Relaxed structures from a DFT study of an adlayer of NH2 on Pt(111)

They can include metastable forms and reference structures, such as a clean host or a free molecule. Learned potentials proposed many of the starting structures, and made any amorphous part.

A slab (H16N8Pt76), relaxed in rev-vdW-DF2 with the first 38 atoms held:
100
Lattice="12.1874 0 0 -6.0937 10.5546 0 0 0 22.5" pbc="T T F"
Pt 0 0 6
Pt 4.811 0.555 6
Pt 9.622 1.111 6
Pt 2.245 1.667 6
Pt 7.056 2.222 6
Pt -0.321 2.777 6
Pt 4.49 3.333 6
Pt 9.301 3.889 6
Pt 1.924 4.444 6
Pt 6.735 5 6
Pt -0.641 5.555 6
Pt 4.169 6.111 6
Pt -3.207 6.666 6
Pt 1.604 7.222 6
Pt 6.414 7.777 6
Pt -0.962 8.333 6
Pt 3.849 8.888 6
Pt -3.528 9.444 6
Pt 1.283 9.999 6
Pt 3.207 0.37 8.283
Pt 8.018 0.926 8.283
Pt 0.641 1.481 8.283
Pt 5.452 2.037 8.283
Pt 10.263 2.592 8.283
Pt 2.886 3.148 8.283
Pt 7.697 3.703 8.283
Pt 0.321 4.259 8.283
Pt 5.132 4.814 8.283
Pt -2.245 5.37 8.283
Pt 2.566 5.925 8.283
Pt 7.377 6.481 8.283
Pt 0 7.036 8.283
Pt 4.811 7.592 8.283
Pt -2.566 8.147 8.283
Pt 2.245 8.703 8.283
Pt -5.132 9.258 8.283
Pt -0.321 9.814 8.283
Pt 4.49 10.369 8.283
Pt 1.596 0.197 10.51
Pt 11.225 1.284 10.504
Pt 1.349 2.974 10.498
Pt 6.044 3.51 10.485
Pt -1.291 4.131 10.497
Pt 0.972 5.739 10.515
Pt 5.741 6.333 10.523
Pt -4.171 7.93 10.512
Pt 0.647 8.526 10.529
Pt -1.901 9.603 10.498
Pt 6.443 0.708 10.61
Pt 8.605 2.434 10.566
Pt 8.405 5.188 10.577
Pt 3.256 7.417 10.567
Pt 2.937 10.218 10.558
Pt 3.852 1.815 10.682
Pt 3.517 4.618 10.701
Pt -1.581 6.862 10.794
Pt 5.464 9.089 10.767
Pt -0.276 2.869 12.591
Pt 6.726 5.066 12.637
Pt 1.648 7.276 12.696
Pt -3.516 9.452 12.673
Pt 9.682 1.266 12.833
Pt 4.756 0.513 12.883
Pt 2.298 1.715 12.936
Pt 6.949 2.307 12.861
Pt 9.273 3.987 12.915
Pt 1.39 10.122 12.861
Pt 0.06 0.068 12.964
Pt 4.472 3.473 12.959
Pt 1.976 4.538 12.957
Pt -0.595 5.651 13.009
Pt 4.231 6.233 13.045
Pt -3.194 6.714 13.033
Pt 6.45 7.886 12.97
Pt -0.951 8.354 12.994
Pt 3.919 9.004 13.004
N 1.122 0.985 14.496
N 9.52 2.605 14.463
N 5.75 2.882 14.496
N 0.677 4.996 14.521
N 7.61 7.166 14.524
N 2.539 9.47 14.498
N -1.051 9.77 14.514
H 8.68 2.491 15.035
H 10.35 2.725 15.046
H 7.141 6.401 15.023
H 2.178 8.664 15.016
H 1.607 0.321 15.105
H 0.61 1.672 15.052
H 5.392 2.128 15.086
H 6.046 3.691 15.053
H 0.347 4.212 15.087
H 1.004 5.76 15.119
N 4.531 6.115 15.06
H -1.865 9.651 15.122
H -0.196 9.905 15.061
H 2.872 10.205 15.126
H -4.254 7.884 15.175
H 3.767 5.536 15.434
H 4.384 7.062 15.436

A slab (H16N8Pt76), relaxed in rev-vdW-DF2 with the first 38 atoms held:
100
Lattice="12.1874 0 0 -6.0937 10.5546 0 0 0 22.5" pbc="T T F"
Pt 0 0 6
Pt 4.811 0.555 6
Pt 9.622 1.111 6
Pt 2.245 1.667 6
Pt 7.056 2.222 6
Pt -0.321 2.777 6
Pt 4.49 3.333 6
Pt 9.301 3.889 6
Pt 1.924 4.444 6
Pt 6.735 5 6
Pt -0.641 5.555 6
Pt 4.169 6.111 6
Pt -3.207 6.666 6
Pt 1.604 7.222 6
Pt 6.414 7.777 6
Pt -0.962 8.333 6
Pt 3.849 8.888 6
Pt -3.528 9.444 6
Pt 1.283 9.999 6
Pt 3.207 0.37 8.283
Pt 8.018 0.926 8.283
Pt 0.641 1.481 8.283
Pt 5.452 2.037 8.283
Pt 10.263 2.592 8.283
Pt 2.886 3.148 8.283
Pt 7.697 3.703 8.283
Pt 0.321 4.259 8.283
Pt 5.132 4.814 8.283
Pt -2.245 5.37 8.283
Pt 2.566 5.925 8.283
Pt 7.377 6.481 8.283
Pt 0 7.036 8.283
Pt 4.811 7.592 8.283
Pt -2.566 8.147 8.283
Pt 2.245 8.703 8.283
Pt -5.132 9.258 8.283
Pt -0.321 9.814 8.283
Pt 4.49 10.369 8.283
Pt 1.595 0.178 10.519
Pt 11.212 1.318 10.522
Pt 1.352 2.97 10.511
Pt 6.046 3.493 10.503
Pt -1.324 4.107 10.538
Pt 0.996 5.718 10.499
Pt 5.753 6.303 10.514
Pt 3.254 7.427 10.518
Pt 0.64 8.542 10.528
Pt -1.935 9.586 10.501
Pt 2.896 10.258 10.521
Pt 6.42 0.726 10.607
Pt 8.608 2.469 10.602
Pt 8.379 5.16 10.551
Pt -4.206 7.875 10.599
Pt 3.84 1.798 10.702
Pt -1.552 6.846 10.683
Pt 5.449 9.124 10.671
Pt 3.538 4.619 10.764
Pt -0.257 2.872 12.622
Pt 6.761 5.004 12.667
Pt 1.663 7.271 12.666
Pt -3.556 9.349 12.72
Pt 9.676 1.419 12.846
Pt 3.846 9.065 12.834
Pt 1.346 10.164 12.836
Pt 4.748 0.423 12.89
Pt 2.291 1.626 12.944
Pt 7.084 2.35 12.873
Pt -0.516 5.591 12.908
Pt -3.192 6.532 12.936
Pt -0.993 8.259 12.931
Pt -6.067 10.541 12.919
Pt 4.518 3.365 13.008
Pt 2.021 4.479 13.002
Pt 4.205 6.13 12.965
Pt 6.469 7.74 12.972
Pt 9.414 3.964 13.847
N 2.552 9.495 14.436
N 1.077 0.89 14.473
N 5.816 2.724 14.5
N 0.693 5 14.509
N 5.261 7.022 14.512
N -1.08 9.643 14.491
N 9.579 2.132 14.799
N -3.059 5.745 14.823
H 0.591 1.601 15.023
H 5.482 1.918 15.034
H 4.771 7.747 15.041
H 2.213 8.679 14.954
H -0.223 9.758 15.039
H 1.546 0.214 15.082
H 6.138 3.475 15.117
H 0.295 4.249 15.078
H 1.033 5.771 15.09
H 5.704 6.344 15.136
H -1.9 9.528 15.092
H 2.92 10.216 15.061
H 8.732 1.874 15.314
H -2.252 6.102 15.34
H 10.411 1.993 15.376
H 8.273 5.841 15.374

A slab (H16N8Pt76), relaxed in rev-vdW-DF2 with the first 38 atoms held:
100
Lattice="12.1874 0 0 -6.0937 10.5546 0 0 0 22.5" pbc="T T F"
Pt 0 0 6
Pt 4.811 0.555 6
Pt 9.622 1.111 6
Pt 2.245 1.667 6
Pt 7.056 2.222 6
Pt -0.321 2.777 6
Pt 4.49 3.333 6
Pt 9.301 3.889 6
Pt 1.924 4.444 6
Pt 6.735 5 6
Pt -0.641 5.555 6
Pt 4.169 6.111 6
Pt -3.207 6.666 6
Pt 1.604 7.222 6
Pt 6.414 7.777 6
Pt -0.962 8.333 6
Pt 3.849 8.888 6
Pt -3.528 9.444 6
Pt 1.283 9.999 6
Pt 3.207 0.37 8.283
Pt 8.018 0.926 8.283
Pt 0.641 1.481 8.283
Pt 5.452 2.037 8.283
Pt 10.263 2.592 8.283
Pt 2.886 3.148 8.283
Pt 7.697 3.703 8.283
Pt 0.321 4.259 8.283
Pt 5.132 4.814 8.283
Pt -2.245 5.37 8.283
Pt 2.566 5.925 8.283
Pt 7.377 6.481 8.283
Pt 0 7.036 8.283
Pt 4.811 7.592 8.283
Pt -2.566 8.147 8.283
Pt 2.245 8.703 8.283
Pt -5.132 9.258 8.283
Pt -0.321 9.814 8.283
Pt 4.49 10.369 8.283
Pt 11.253 1.282 10.512
Pt 1.331 2.987 10.491
Pt 6.041 3.52 10.478
Pt -1.294 4.115 10.495
Pt 0.963 5.761 10.523
Pt 5.74 6.363 10.517
Pt -4.161 7.956 10.541
Pt -1.898 9.608 10.494
Pt 1.651 0.151 10.587
Pt 6.5 0.71 10.571
Pt 3.806 1.894 10.574
Pt 8.622 2.435 10.569
Pt 8.393 5.179 10.559
Pt 3.255 7.444 10.563
Pt 0.617 8.54 10.566
Pt 2.95 10.217 10.593
Pt 3.504 4.662 10.702
Pt -1.602 6.831 10.717
Pt 5.476 9.11 10.792
Pt -0.249 2.906 12.598
Pt 6.709 5.093 12.617
Pt 4.88 0.655 12.674
Pt 1.69 7.339 12.704
Pt 9.716 1.289 12.84
Pt -3.373 9.527 12.833
Pt 2.351 1.768 12.928
Pt 7.001 2.385 12.854
Pt 4.477 3.519 12.947
Pt 9.299 4.007 12.929
Pt -3.201 6.699 12.941
Pt 0.112 0.115 12.993
Pt 1.979 4.596 12.961
Pt -0.597 5.729 12.974
Pt 4.24 6.292 13.049
Pt 6.483 7.935 12.977
Pt -0.776 8.504 12.96
Pt 3.943 9.065 13.045
Pt 1.374 10.215 12.983
N 1.186 1.051 14.506
N 9.558 2.622 14.472
N 5.759 2.913 14.473
N 0.657 5.08 14.503
N 7.627 7.141 14.495
N -2.1 9.011 14.485
N 2.573 9.528 14.538
H 5.427 2.13 15.04
H 8.721 2.505 15.049
H 7.134 6.377 14.973
H 2.183 8.732 15.048
H -1.766 9.801 15.043
H 1.675 0.393 15.118
H 0.684 1.749 15.056
H 10.392 2.736 15.051
H 6.041 3.712 15.052
H 0.31 4.304 15.07
H 0.993 5.842 15.1
N 4.561 6.145 15.058
H -2.317 8.205 15.077
H -4.274 7.857 15.168
H 2.901 10.256 15.177
H 3.802 5.559 15.432
H 4.419 7.085 15.452

A slab (H16N8Pt76), relaxed in rev-vdW-DF2 with the first 38 atoms held:
100
Lattice="12.1874 0 0 -6.0937 10.5546 0 0 0 22.5" pbc="T T F"
Pt 0 0 6
Pt 4.811 0.555 6
Pt 9.622 1.111 6
Pt 2.245 1.667 6
Pt 7.056 2.222 6
Pt -0.321 2.777 6
Pt 4.49 3.333 6
Pt 9.301 3.889 6
Pt 1.924 4.444 6
Pt 6.735 5 6
Pt -0.641 5.555 6
Pt 4.169 6.111 6
Pt -3.207 6.666 6
Pt 1.604 7.222 6
Pt 6.414 7.777 6
Pt -0.962 8.333 6
Pt 3.849 8.888 6
Pt -3.528 9.444 6
Pt 1.283 9.999 6
Pt 3.207 0.37 8.283
Pt 8.018 0.926 8.283
Pt 0.641 1.481 8.283
Pt 5.452 2.037 8.283
Pt 10.263 2.592 8.283
Pt 2.886 3.148 8.283
Pt 7.697 3.703 8.283
Pt 0.321 4.259 8.283
Pt 5.132 4.814 8.283
Pt -2.245 5.37 8.283
Pt 2.566 5.925 8.283
Pt 7.377 6.481 8.283
Pt 0 7.036 8.283
Pt 4.811 7.592 8.283
Pt -2.566 8.147 8.283
Pt 2.245 8.703 8.283
Pt -5.132 9.258 8.283
Pt -0.321 9.814 8.283
Pt 4.49 10.369 8.283
Pt 1.6 0.197 10.52
Pt 11.211 1.294 10.489
Pt 1.339 2.969 10.529
Pt 6.064 3.441 10.541
Pt -1.321 4.123 10.55
Pt 8.371 5.216 10.525
Pt 0.969 5.714 10.502
Pt 5.76 6.283 10.514
Pt 3.25 7.389 10.529
Pt 0.635 8.535 10.541
Pt -1.916 9.622 10.517
Pt 2.876 10.193 10.489
Pt 8.596 2.443 10.553
Pt -4.213 7.925 10.571
Pt 6.444 0.743 10.652
Pt 3.848 1.816 10.704
Pt -1.572 6.882 10.74
Pt 5.44 9.116 10.656
Pt 3.538 4.615 10.759
Pt 6.781 4.925 12.632
Pt 9.621 1.227 12.735
Pt -0.299 2.77 12.653
Pt 1.649 7.225 12.677
Pt -3.532 9.386 12.707
Pt 9.422 3.921 12.847
Pt 3.861 8.997 12.839
Pt 4.86 0.542 12.939
Pt 6.468 7.742 12.914
Pt 1.368 10.139 12.855
Pt -6.062 10.53 12.918
Pt 2.307 1.624 12.96
Pt 4.528 3.341 12.993
Pt 1.972 4.469 12.988
Pt -0.567 5.638 12.958
Pt 4.242 6.081 12.983
Pt -3.205 6.617 13.036
Pt -0.98 8.347 12.962
Pt 7.186 2.213 13.743
N 2.569 9.419 14.436
N 1.088 0.861 14.476
N 0.638 4.949 14.511
N 5.369 6.962 14.497
N -1.061 9.73 14.519
N 5.511 2.923 14.749
N 8.572 3.448 14.661
H 0.558 1.54 15.027
H 2.209 8.611 14.953
H 1.546 0.176 15.082
H 0.253 4.172 15.051
H 8.259 4.327 15.114
H 0.985 5.689 15.126
H 5.932 6.327 15.071
N -3.469 6.418 15.063
H 4.889 7.659 15.071
H -1.898 9.624 15.096
H -0.22 9.837 15.092
H 2.899 10.159 15.062
H 5.03 2.21 15.305
H 9.202 2.924 15.274
H 5.694 3.749 15.327
H -3.882 7.304 15.384
H -2.516 6.409 15.454

A slab (H20N10Pt76), relaxed in rev-vdW-DF2 with the first 38 atoms held:
106
Lattice="12.1874 0 0 -6.0937 10.5546 0 0 0 22.5" pbc="T T F"
Pt 0 0 6
Pt 4.811 0.555 6
Pt 9.622 1.111 6
Pt 2.245 1.667 6
Pt 7.056 2.222 6
Pt -0.321 2.777 6
Pt 4.49 3.333 6
Pt 9.301 3.889 6
Pt 1.924 4.444 6
Pt 6.735 5 6
Pt -0.641 5.555 6
Pt 4.169 6.111 6
Pt -3.207 6.666 6
Pt 1.604 7.222 6
Pt 6.414 7.777 6
Pt -0.962 8.333 6
Pt 3.849 8.888 6
Pt -3.528 9.444 6
Pt 1.283 9.999 6
Pt 3.207 0.37 8.283
Pt 8.018 0.926 8.283
Pt 0.641 1.481 8.283
Pt 5.452 2.037 8.283
Pt 10.263 2.592 8.283
Pt 2.886 3.148 8.283
Pt 7.697 3.703 8.283
Pt 0.321 4.259 8.283
Pt 5.132 4.814 8.283
Pt -2.245 5.37 8.283
Pt 2.566 5.925 8.283
Pt 7.377 6.481 8.283
Pt 0 7.036 8.283
Pt 4.811 7.592 8.283
Pt -2.566 8.147 8.283
Pt 2.245 8.703 8.283
Pt -5.132 9.258 8.283
Pt -0.321 9.814 8.283
Pt 4.49 10.369 8.283
Pt 1.628 0.247 10.515
Pt 6.422 0.739 10.484
Pt 11.159 1.33 10.528
Pt 3.777 1.915 10.512
Pt 6.113 3.557 10.523
Pt 0.711 8.41 10.544
Pt 5.48 9.073 10.535
Pt -1.91 9.606 10.485
Pt 1.218 2.925 10.569
Pt -1.35 4.061 10.599
Pt 3.566 4.622 10.622
Pt 8.344 5.247 10.55
Pt 1.022 5.657 10.56
Pt -1.584 6.879 10.594
Pt 3.301 7.409 10.579
Pt -4.162 7.999 10.623
Pt 2.849 10.176 10.553
Pt 8.615 2.383 10.689
Pt 5.802 6.294 10.747
Pt 4.742 0.611 12.585
Pt 0.025 0.117 12.651
Pt 4.534 3.424 12.836
Pt 1.898 4.15 12.848
Pt -0.574 5.543 12.788
Pt 1.712 7.093 12.837
Pt -0.878 8.309 12.841
Pt 3.848 8.939 12.843
Pt -3.524 9.557 12.782
Pt 1.251 9.972 12.797
Pt 9.51 1.128 12.948
Pt 6.994 2.231 12.87
Pt 9.278 4.016 12.898
Pt -0.5 2.78 12.969
Pt 6.831 5.197 12.979
Pt 4.304 6.182 13.018
Pt -3.095 6.844 12.956
Pt 6.447 7.947 13.035
Pt 2.3 1.574 13.732
N 5.664 2.725 14.436
N 0.144 9.227 14.426
N 8.076 4.503 14.497
N 2.871 6.539 14.492
N 3.792 10.28 14.467
N 2.014 3.336 14.726
N -3.677 10.328 14.683
H 5.224 1.959 14.951
N -0.618 2.916 15.026
H 7.826 3.675 15.044
H 8.477 5.309 15.049
H 2.508 5.736 15.009
N -2.931 6.865 15.015
H 0.626 8.552 15.025
H -0.369 9.915 14.981
H 4.673 10.36 14.983
H 5.931 3.488 15.066
H 3.114 7.305 15.124
N 6.447 8.243 15.066
H -4.518 9.896 15.12
H 2.996 10.182 15.102
H 1.062 3.293 15.195
H -1.299 3.663 15.221
H -1.924 6.828 15.223
H 2.81 3.607 15.311
H -3.237 7.794 15.327
H -2.848 10.197 15.268
H -1.07 2.058 15.367
H 5.463 8.184 15.362
H 6.879 7.396 15.461

A slab (H20N10Pt76), relaxed in rev-vdW-DF2 with the first 38 atoms held:
106
Lattice="12.1874 0 0 -6.0937 10.5546 0 0 0 22.5" pbc="T T F"
Pt 0 0 6
Pt 4.811 0.555 6
Pt 9.622 1.111 6
Pt 2.245 1.667 6
Pt 7.056 2.222 6
Pt -0.321 2.777 6
Pt 4.49 3.333 6
Pt 9.301 3.889 6
Pt 1.924 4.444 6
Pt 6.735 5 6
Pt -0.641 5.555 6
Pt 4.169 6.111 6
Pt -3.207 6.666 6
Pt 1.604 7.222 6
Pt 6.414 7.777 6
Pt -0.962 8.333 6
Pt 3.849 8.888 6
Pt -3.528 9.444 6
Pt 1.283 9.999 6
Pt 3.207 0.37 8.283
Pt 8.018 0.926 8.283
Pt 0.641 1.481 8.283
Pt 5.452 2.037 8.283
Pt 10.263 2.592 8.283
Pt 2.886 3.148 8.283
Pt 7.697 3.703 8.283
Pt 0.321 4.259 8.283
Pt 5.132 4.814 8.283
Pt -2.245 5.37 8.283
Pt 2.566 5.925 8.283
Pt 7.377 6.481 8.283
Pt 0 7.036 8.283
Pt 4.811 7.592 8.283
Pt -2.566 8.147 8.283
Pt 2.245 8.703 8.283
Pt -5.132 9.258 8.283
Pt -0.321 9.814 8.283
Pt 4.49 10.369 8.283
Pt 1.631 0.246 10.501
Pt 6.422 0.73 10.494
Pt 11.155 1.329 10.523
Pt 3.8 1.887 10.534
Pt 6.122 3.562 10.522
Pt 8.355 5.264 10.545
Pt -1.556 6.859 10.537
Pt 5.472 9.067 10.54
Pt -1.874 9.573 10.524
Pt 2.835 10.164 10.546
Pt 1.234 2.917 10.572
Pt -1.338 4.057 10.602
Pt 3.576 4.618 10.601
Pt 1.038 5.665 10.553
Pt 3.278 7.414 10.582
Pt -4.153 8.018 10.602
Pt 0.654 8.396 10.613
Pt 8.615 2.388 10.684
Pt 5.799 6.3 10.732
Pt 4.773 0.553 12.618
Pt 0.006 0.128 12.654
Pt -0.547 5.583 12.75
Pt 4.54 3.439 12.814
Pt 1.895 4.22 12.82
Pt -2.972 6.933 12.83
Pt 3.854 8.953 12.842
Pt -3.541 9.638 12.764
Pt 1.166 9.902 12.791
Pt 9.486 1.132 12.923
Pt 7.004 2.248 12.867
Pt 9.314 4.06 12.882
Pt 6.863 5.254 12.95
Pt 1.684 7.147 12.858
Pt -0.489 2.782 12.966
Pt 4.315 6.202 13.002
Pt 6.487 7.973 13.023
Pt 2.291 1.649 13.704
Pt -0.928 8.444 13.787
N 5.674 2.754 14.424
N 8.113 4.58 14.497
N 2.889 6.567 14.481
N 3.754 10.307 14.46
N 2.024 3.413 14.702
N 0.557 9.5 14.735
N -3.657 10.411 14.668
N -2.377 7.355 14.764
H 5.219 2 14.944
N -0.598 2.895 15.027
H 5.933 3.527 15.045
H 2.525 5.768 15.003
H 4.624 10.436 14.984
H 7.856 3.76 15.053
H 8.491 5.323 15.088
H 3.159 7.326 15.112
N 6.575 8.129 15.073
H -4.461 9.97 15.146
H 2.955 10.219 15.093
H 1.081 3.377 15.181
H -1.402 3.505 15.227
H -2.788 10.267 15.191
H 2.828 3.679 15.278
H -1.984 6.587 15.316
H -3.091 7.874 15.288
H 1.173 8.895 15.285
H 0.268 10.317 15.278
H -0.883 1.97 15.372
H 6.665 7.156 15.403
H 5.622 8.386 15.37

A slab (H20N10Pt76), relaxed in rev-vdW-DF2 with the first 38 atoms held:
106
Lattice="12.1874 0 0 -6.0937 10.5546 0 0 0 22.5" pbc="T T F"
Pt 0 0 6
Pt 4.811 0.555 6
Pt 9.622 1.111 6
Pt 2.245 1.667 6
Pt 7.056 2.222 6
Pt -0.321 2.777 6
Pt 4.49 3.333 6
Pt 9.301 3.889 6
Pt 1.924 4.444 6
Pt 6.735 5 6
Pt -0.641 5.555 6
Pt 4.169 6.111 6
Pt -3.207 6.666 6
Pt 1.604 7.222 6
Pt 6.414 7.777 6
Pt -0.962 8.333 6
Pt 3.849 8.888 6
Pt -3.528 9.444 6
Pt 1.283 9.999 6
Pt 3.207 0.37 8.283
Pt 8.018 0.926 8.283
Pt 0.641 1.481 8.283
Pt 5.452 2.037 8.283
Pt 10.263 2.592 8.283
Pt 2.886 3.148 8.283
Pt 7.697 3.703 8.283
Pt 0.321 4.259 8.283
Pt 5.132 4.814 8.283
Pt -2.245 5.37 8.283
Pt 2.566 5.925 8.283
Pt 7.377 6.481 8.283
Pt 0 7.036 8.283
Pt 4.811 7.592 8.283
Pt -2.566 8.147 8.283
Pt 2.245 8.703 8.283
Pt -5.132 9.258 8.283
Pt -0.321 9.814 8.283
Pt 4.49 10.369 8.283
Pt 1.529 0.228 10.494
Pt 8.665 2.42 10.549
Pt 1.311 2.979 10.534
Pt -1.257 4.033 10.484
Pt 5.754 6.259 10.541
Pt -1.575 6.843 10.475
Pt -4.18 7.949 10.461
Pt 0.613 8.508 10.536
Pt -1.921 9.701 10.517
Pt 11.156 1.171 10.615
Pt 3.522 4.633 10.566
Pt 8.35 5.2 10.551
Pt 5.503 9.033 10.603
Pt 2.878 10.124 10.556
Pt 6.438 0.73 10.652
Pt 3.876 1.896 10.661
Pt 6.139 3.502 10.693
Pt 0.971 5.769 10.677
Pt 3.249 7.397 10.71
Pt -3.619 9.478 12.608
Pt -0.322 2.617 12.691
Pt -3.135 6.713 12.721
Pt 2.18 1.578 12.834
Pt 9.331 3.867 12.788
Pt 6.439 7.741 12.819
Pt -0.993 8.342 12.765
Pt 1.235 9.916 12.847
Pt 9.586 1.135 12.88
Pt 6.774 5.016 12.895
Pt -0.641 5.432 12.853
Pt 4.081 9.003 12.906
Pt 4.78 0.559 13.001
Pt 7.033 2.291 12.984
Pt 4.407 3.31 12.956
Pt 1.802 4.344 12.956
Pt 4.029 6.086 12.952
Pt 1.491 7.155 12.953
Pt 0.101 0.026 13.848
N -1.81 4.608 14.44
N -2.145 7.667 14.396
N 8.307 1.602 14.5
N 4.315 4.67 14.496
N 6.719 6.462 14.452
N 1.504 8.581 14.475
N 1.653 1.009 14.733
N 4.716 9.501 14.812
H -2.599 8.432 14.905
N 4.523 0.397 15.03
H 7.926 0.827 15.049
H -1.327 3.891 14.987
N 1.673 4.378 15.024
H 5.178 4.673 15.047
H -2.357 5.228 15.043
H 7.573 6.633 14.988
H -1.592 7.075 15.024
H 2.385 8.618 14.995
H 2.459 0.486 15.128
H 8.646 2.354 15.106
H 3.445 4.505 15.057
H 5.899 6.429 15.065
H 0.706 8.499 15.109
H 1.295 5.311 15.242
H 1.401 1.791 15.342
H 0.914 3.736 15.287
H 4.746 1.328 15.41
H 5.062 8.722 15.377
H 4.102 10.111 15.359
H -0.822 10.339 15.381

A slab (H20N10Pt76), relaxed in rev-vdW-DF2 with the first 38 atoms held:
106
Lattice="12.1874 0 0 -6.0937 10.5546 0 0 0 22.5" pbc="T T F"
Pt 0 0 6
Pt 4.811 0.555 6
Pt 9.622 1.111 6
Pt 2.245 1.667 6
Pt 7.056 2.222 6
Pt -0.321 2.777 6
Pt 4.49 3.333 6
Pt 9.301 3.889 6
Pt 1.924 4.444 6
Pt 6.735 5 6
Pt -0.641 5.555 6
Pt 4.169 6.111 6
Pt -3.207 6.666 6
Pt 1.604 7.222 6
Pt 6.414 7.777 6
Pt -0.962 8.333 6
Pt 3.849 8.888 6
Pt -3.528 9.444 6
Pt 1.283 9.999 6
Pt 3.207 0.37 8.283
Pt 8.018 0.926 8.283
Pt 0.641 1.481 8.283
Pt 5.452 2.037 8.283
Pt 10.263 2.592 8.283
Pt 2.886 3.148 8.283
Pt 7.697 3.703 8.283
Pt 0.321 4.259 8.283
Pt 5.132 4.814 8.283
Pt -2.245 5.37 8.283
Pt 2.566 5.925 8.283
Pt 7.377 6.481 8.283
Pt 0 7.036 8.283
Pt 4.811 7.592 8.283
Pt -2.566 8.147 8.283
Pt 2.245 8.703 8.283
Pt -5.132 9.258 8.283
Pt -0.321 9.814 8.283
Pt 4.49 10.369 8.283
Pt 1.562 0.235 10.484
Pt 11.217 1.19 10.515
Pt 1.326 2.998 10.514
Pt -1.293 4.053 10.483
Pt 3.52 4.637 10.535
Pt -1.612 6.855 10.502
Pt -4.18 7.913 10.495
Pt -1.94 9.706 10.542
Pt 2.868 10.166 10.535
Pt 3.873 1.889 10.639
Pt 6.133 3.546 10.613
Pt 5.797 6.231 10.603
Pt 3.224 7.38 10.553
Pt 0.598 8.572 10.552
Pt 5.544 9.023 10.585
Pt 6.447 0.793 10.745
Pt 8.683 2.395 10.656
Pt 8.319 5.186 10.716
Pt 0.949 5.797 10.651
Pt -0.265 2.604 12.606
Pt -3.763 9.483 12.63
Pt 3.986 8.901 12.708
Pt 4.393 3.314 12.841
Pt -0.634 5.48 12.811
Pt 4.036 6.136 12.817
Pt -3.153 6.808 12.821
Pt -0.941 8.393 12.753
Pt 9.652 1.043 12.883
Pt 2.209 1.592 12.863
Pt 9.415 3.73 12.872
Pt 1.811 4.368 12.924
Pt 1.515 7.223 12.908
Pt 6.37 7.613 12.913
Pt 4.753 0.556 13.015
Pt 6.985 2.29 12.996
Pt 1.277 10.032 12.966
Pt 6.097 10.3 13.751
Pt 7.49 5.086 14.06
N 4.425 4.761 14.294
N -1.651 4.622 14.421
N -2.087 7.784 14.383
N 1.579 8.599 14.472
N 10.543 0.624 14.705
N 1.481 0.886 14.673
H 5.345 4.877 14.741
N 7.031 3.206 14.845
N 6.597 6.809 14.805
H 3.593 4.657 14.929
H -2.485 8.584 14.891
N 4.474 0.374 15.04
H -1.073 3.978 14.969
N 1.812 4.44 14.991
H -2.272 5.179 15.021
H -1.59 7.153 15.019
H 2.469 8.602 14.978
H 2.247 0.383 15.147
H 0.795 8.516 15.124
H 10.762 1.472 15.239
H 1.222 5.242 15.248
H 1.103 1.605 15.3
H 6.144 3.07 15.341
H 1.317 3.612 15.344
H 5.687 6.773 15.276
H 3.901 10.548 15.296
H 5.381 0.076 15.428
H 4.348 1.336 15.389
H 7.79 2.829 15.419
H 7.232 7.385 15.364
